Relaxed point defects in ZrTiO4 (P21212)

Each is one defect in a periodic cell, named by the atoms that it adds and removes. Nearby atoms may have rearranged, and its site needn't be the most stable one. Unless it was free, the lattice is the bulk crystal's, which may come from another functional.

One interstitial Ga atom (GaO64Ti16Zr16, charge +3), loosely relaxed in r2SCAN:
97
Lattice="-9.4759 0 5.6482 -9.4759 0 -5.6482 0 -10.1929 5.6482" pbc="T T T"
O -10.598 -0.896 -3.518
Ti -9.52 -2.54 -3.251
Ti -11.903 -0.083 -2.4
Ti -7.154 -0.161 -2.339
O -10.716 -3.434 -2.088
O -12.973 -1.668 -2.088
O -8.248 -1.658 -2.071
O -8.115 -4.264 -0.872
O -15.575 -0.838 -0.872
O -6.073 -0.832 -0.854
O -10.763 -5.919 -0.844
O -12.848 -4.271 -0.829
O -10.842 -0.83 -0.828
Zr -7.095 -2.573 -0.367
Zr -11.847 -2.55 -0.354
Zr -14.218 -5.092 0.427
Zr -9.408 -5.12 0.418
Zr -4.768 -5.136 0.448
Zr -9.472 -0.01 0.429
Zr -4.702 0 0.427
Zr -9.446 -10.159 0.45
O -8.327 -6.893 0.786
O -10.463 -3.405 0.849
O -13.226 -1.692 0.85
O -10.514 -8.455 0.912
O -13.167 -6.814 0.859
O -15.251 -3.379 0.868
O -5.763 -3.422 0.883
O -17.926 -1.682 0.885
O -8.437 -1.722 0.871
O -3.696 -1.747 0.864
O -13.065 -9.304 2.095
O -8.291 -9.229 2.134
Ga -7.109 -7.649 2.08
O -5.921 -6.07 2.134
O -15.339 -6.004 2.091
O -10.637 -5.998 2.08
O -13.082 -4.16 2.115
O -8.33 -4.209 2.103
O -3.616 -4.204 2.129
O -17.827 -4.148 2.068
O -5.863 -0.953 2.069
O -15.36 -0.894 2.105
O -10.607 -0.941 2.117
Ti -14.163 -7.65 2.379
Ti -9.486 -2.592 2.419
Ti -4.69 -2.559 2.396
Ti -14.207 -2.506 2.417
Ti -4.443 -7.691 2.49
Ti -9.774 -7.596 2.489
Ti -16.538 -4.99 3.155
Ti -2.31 -5.015 3.249
Ti -7.152 -0.111 3.158
Ti -11.913 -5.07 3.26
Ti -7.06 -4.938 3.309
Ti -11.782 -0.03 3.26
O -15.428 -8.615 3.442
O -5.997 -8.472 3.449
O -8.219 -6.826 3.449
O -17.739 -6.677 3.441
O -15.45 -3.414 3.542
O -8.239 -1.688 3.543
O -10.774 -8.591 3.602
O -12.983 -6.743 3.551
O -3.442 -6.702 3.604
O -10.727 -3.476 3.557
O -5.966 -3.444 3.577
O -12.964 -1.625 3.556
O -17.634 -9.406 4.756
O -12.927 -9.375 4.805
O -8.118 -9.378 4.813
O -3.415 -9.32 4.769
Zr -16.585 -7.65 4.808
O -10.797 -5.975 4.768
O -15.535 -5.889 4.755
O -6.096 -5.919 4.812
O -12.874 -4.302 4.822
O -8.139 -4.27 4.794
O -10.816 -0.798 4.824
Zr -11.872 -7.668 5.229
Zr -2.343 -7.625 5.23
Zr -11.844 -2.549 5.203
Zr -7.109 -7.648 5.274
Zr -7.118 -2.526 5.28
Zr -14.285 -10.173 6.065
Zr -9.513 -5.101 6.074
O -15.365 -8.401 6.433
O -10.524 -8.48 6.506
O -5.731 -8.479 6.458
O -8.484 -6.815 6.459
O -10.518 -3.354 6.512
O -13.175 -6.838 6.56
O -13.055 -9.295 7.73
O -8.352 -9.29 7.74
O -10.626 -5.99 7.742
Ti -9.528 -7.645 8.027
O -10.708 -8.549 9.2
